Relaxed structures: P4/nmm NaMgAs(001) on P4/nmm LaOCl(001)

4 cells of NaMgAs(001) on 5 of LaOCl(001), with [010] along [120]; the film is strained by +5.0% and +5.0% in the plane and −2.8% along its normal. The learned potential PET-MAD placed the film on the substrate, for up to three pairs of terminations. DFT then relaxed up to 6 Å on each side of the interface, with the rest of the substrate held and the rest of the film rigid, and the same atoms of each slab alone.

The interface (24 As, 30 Cl, 30 La, 24 Mg, 24 Na and 30 O atoms), relaxed in r2SCAN+rVV10:
162
Lattice="4.0991 8.1982 0 -8.1982 4.0991 0 0 0 53.76" pbc="T T F"
Cl -6.151 4.102 6.761
Cl -2.051 4.102 6.761
Cl 2.048 4.102 6.761
Cl -2.051 8.201 6.761
Cl 2.048 8.201 6.761
La -4.096 2.049 8.174
La 0.003 2.049 8.174
La -4.096 6.148 8.174
La 0.003 6.148 8.174
La -4.096 10.247 8.174
O -2.045 2.05 9.386
O -8.193 4.1 9.389
O -4.094 4.1 9.389
O 0.005 4.1 9.389
O -6.144 6.149 9.386
O -2.045 6.149 9.386
O 2.054 6.149 9.386
O -4.094 8.199 9.389
O 0.005 8.199 9.389
O -2.045 10.248 9.386
La -6.146 4.101 10.596
La -2.047 4.101 10.596
La -6.146 8.2 10.596
La -2.047 8.2 10.596
La 2.052 8.2 10.596
Cl -4.099 2.05 11.949
Cl 0 2.05 11.949
Cl -4.099 6.149 11.949
Cl 0 6.149 11.949
Cl -4.099 10.248 11.949
Cl -6.149 4.099 13.752
Cl -2.05 4.099 13.752
Cl 2.05 4.099 13.752
Cl -2.05 8.198 13.752
Cl 2.05 8.198 13.752
La -4.099 2.05 15.083
La 0 2.05 15.083
La -4.099 6.149 15.083
La 0 6.149 15.083
La -4.099 10.248 15.083
O 0 0 16.295
O -2.05 2.05 16.295
O -4.099 4.099 16.295
O 0 4.099 16.295
O -6.149 6.149 16.295
O -2.05 6.149 16.295
O 2.05 6.149 16.295
O -4.099 8.198 16.295
O 0 8.198 16.295
O -2.05 10.248 16.295
La -6.149 4.099 17.507
La -2.05 4.099 17.507
La 2.05 4.099 17.507
La -2.05 8.198 17.507
La 2.05 8.198 17.507
Cl -4.099 2.05 18.838
Cl 0 2.05 18.838
Cl -4.099 6.149 18.838
Cl 0 6.149 18.838
Cl -4.099 10.248 18.838
Cl -6.149 4.099 20.641
Cl -2.05 4.099 20.641
Cl 2.05 4.099 20.641
Cl -2.05 8.198 20.641
Cl 2.05 8.198 20.641
La -4.083 2.058 21.987
La -0.002 2.054 21.986
La -4.086 6.138 21.98
La 0 6.143 21.979
La -4.095 10.251 21.963
O -0.001 0.004 23.172
O -2.05 2.053 23.214
O -4.088 4.109 23.208
O 0.005 4.088 23.206
O -6.138 6.145 23.207
O -2.029 6.146 23.199
O 2.049 6.144 23.162
O -4.087 8.193 23.162
O 0.007 8.201 23.207
O -2.041 10.257 23.172
La -6.157 4.094 24.4
La -2.038 4.104 24.445
La -6.124 8.203 24.389
La -2.049 8.214 24.387
La 2.058 8.18 24.405
Cl -4.134 10.239 25.698
Cl -0.031 1.958 25.803
Cl -4.17 2.138 25.802
Cl 0.098 6.077 25.808
Cl -3.964 6.232 25.805
Na -0.496 1.14 28.494
Na -4.65 2.93 28.494
Na 1.231 5.372 28.463
Na -2.909 6.962 28.462
As -1.681 4.122 29.377
As -5.776 6.156 29.421
As 0.4 8.217 29.413
As -3.705 10.27 29.444
Mg -2.672 2.057 30.896
Mg 0.395 3.113 30.888
Mg -6.775 4.102 30.903
Mg -3.731 5.116 30.912
Mg -0.663 6.181 30.898
Mg 2.451 7.206 30.896
Mg -4.757 8.23 30.876
Mg -1.679 9.218 30.882
As -0.626 1.062 32.333
As -4.725 3.067 32.335
As 1.395 5.156 32.326
As -2.708 7.178 32.329
Na -1.657 4.116 33.403
Na -5.756 6.165 33.403
Na 0.393 8.215 33.403
Na -3.706 10.264 33.403
Na -0.633 1.043 35.259
Na -4.732 3.093 35.259
Na 1.416 5.142 35.259
Na -2.683 7.192 35.259
As -1.658 4.117 36.325
As -5.757 6.167 36.325
As 0.392 8.216 36.325
As -3.707 10.266 36.325
Mg -2.684 2.069 37.772
Mg 0.39 3.093 37.773
Mg -6.783 4.118 37.772
Mg -3.709 5.143 37.773
Mg -0.635 6.168 37.772
Mg 2.44 7.192 37.773
Mg -4.734 8.217 37.772
Mg -1.659 9.242 37.773
As -0.634 1.043 39.22
As -4.733 3.092 39.22
As 1.415 5.142 39.22
As -2.684 7.191 39.22
Na -1.657 4.116 40.285
Na -5.756 6.165 40.285
Na 0.393 8.215 40.285
Na -3.706 10.264 40.285
Na -0.633 1.043 42.141
Na -4.732 3.093 42.141
Na 1.416 5.142 42.141
Na -2.683 7.192 42.141
As -1.667 4.121 43.187
As -5.766 6.17 43.187
As 0.383 8.22 43.187
As -3.717 10.269 43.187
Mg -2.7 2.067 44.605
Mg 0.378 3.095 44.606
Mg -6.799 4.117 44.605
Mg -3.721 5.144 44.606
Mg -0.65 6.167 44.605
Mg 2.428 7.194 44.606
Mg -4.749 8.216 44.605
Mg -1.671 9.243 44.606
As -0.649 1.044 46.062
As -4.748 3.094 46.062
As 1.401 5.143 46.062
As -2.699 7.193 46.062
Na -1.667 4.121 46.954
Na -5.766 6.171 46.954
Na 0.382 8.22 46.954
Na -3.717 10.27 46.954

The strained slab of P4/nmm NaMgAs(001) alone (24 As, 24 Mg and 24 Na atoms), relaxed in r2SCAN+rVV10:
72
Lattice="4.0991 8.1982 0 -8.1982 4.0991 0 0 0 32" pbc="T T F"
Na -0.568 1.04 6.753
Na -4.667 3.09 6.753
Na 1.482 5.139 6.753
Na -2.617 7.189 6.753
As -1.594 4.112 7.666
As -5.693 6.162 7.666
As 0.456 8.211 7.666
As -3.643 10.261 7.666
Mg -2.619 2.063 9.14
Mg 0.457 3.088 9.14
Mg -6.718 4.112 9.14
Mg -3.643 5.137 9.14
Mg -0.569 6.162 9.14
Mg 2.506 7.187 9.14
Mg -4.668 8.212 9.14
Mg -1.593 9.236 9.14
As -0.569 1.038 10.568
As -4.668 3.088 10.568
As 1.481 5.137 10.568
As -2.618 7.187 10.568
Na -1.587 4.109 11.625
Na -5.686 6.159 11.625
Na 0.463 8.209 11.625
Na -3.636 10.258 11.625
Na -0.564 1.037 13.481
Na -4.663 3.087 13.481
Na 1.486 5.136 13.481
Na -2.613 7.186 13.481
As -1.588 4.111 14.546
As -5.687 6.16 14.546
As 0.462 8.21 14.546
As -3.637 10.259 14.546
Mg -2.614 2.062 15.994
Mg 0.46 3.087 15.996
Mg -6.713 4.112 15.994
Mg -3.639 5.136 15.996
Mg -0.565 6.161 15.994
Mg 2.51 7.186 15.996
Mg -4.664 8.211 15.994
Mg -1.589 9.235 15.996
As -0.564 1.036 17.442
As -4.663 3.086 17.442
As 1.485 5.136 17.442
As -2.614 7.185 17.442
Na -1.587 4.109 18.507
Na -5.686 6.159 18.507
Na 0.463 8.209 18.507
Na -3.636 10.258 18.507
Na -0.564 1.037 20.363
Na -4.663 3.087 20.363
Na 1.486 5.136 20.363
Na -2.613 7.186 20.363
As -1.597 4.114 21.409
As -5.696 6.164 21.409
As 0.452 8.213 21.409
As -3.647 10.263 21.409
Mg -2.63 2.061 22.827
Mg 0.448 3.088 22.828
Mg -6.729 4.111 22.827
Mg -3.651 5.138 22.828
Mg -0.58 6.16 22.827
Mg 2.498 7.187 22.828
Mg -4.679 8.21 22.827
Mg -1.601 9.237 22.828
As -0.579 1.038 24.284
As -4.678 3.088 24.284
As 1.47 5.137 24.284
As -2.629 7.187 24.284
Na -1.597 4.115 25.176
Na -5.696 6.164 25.176
Na 0.452 8.214 25.176
Na -3.647 10.263 25.176
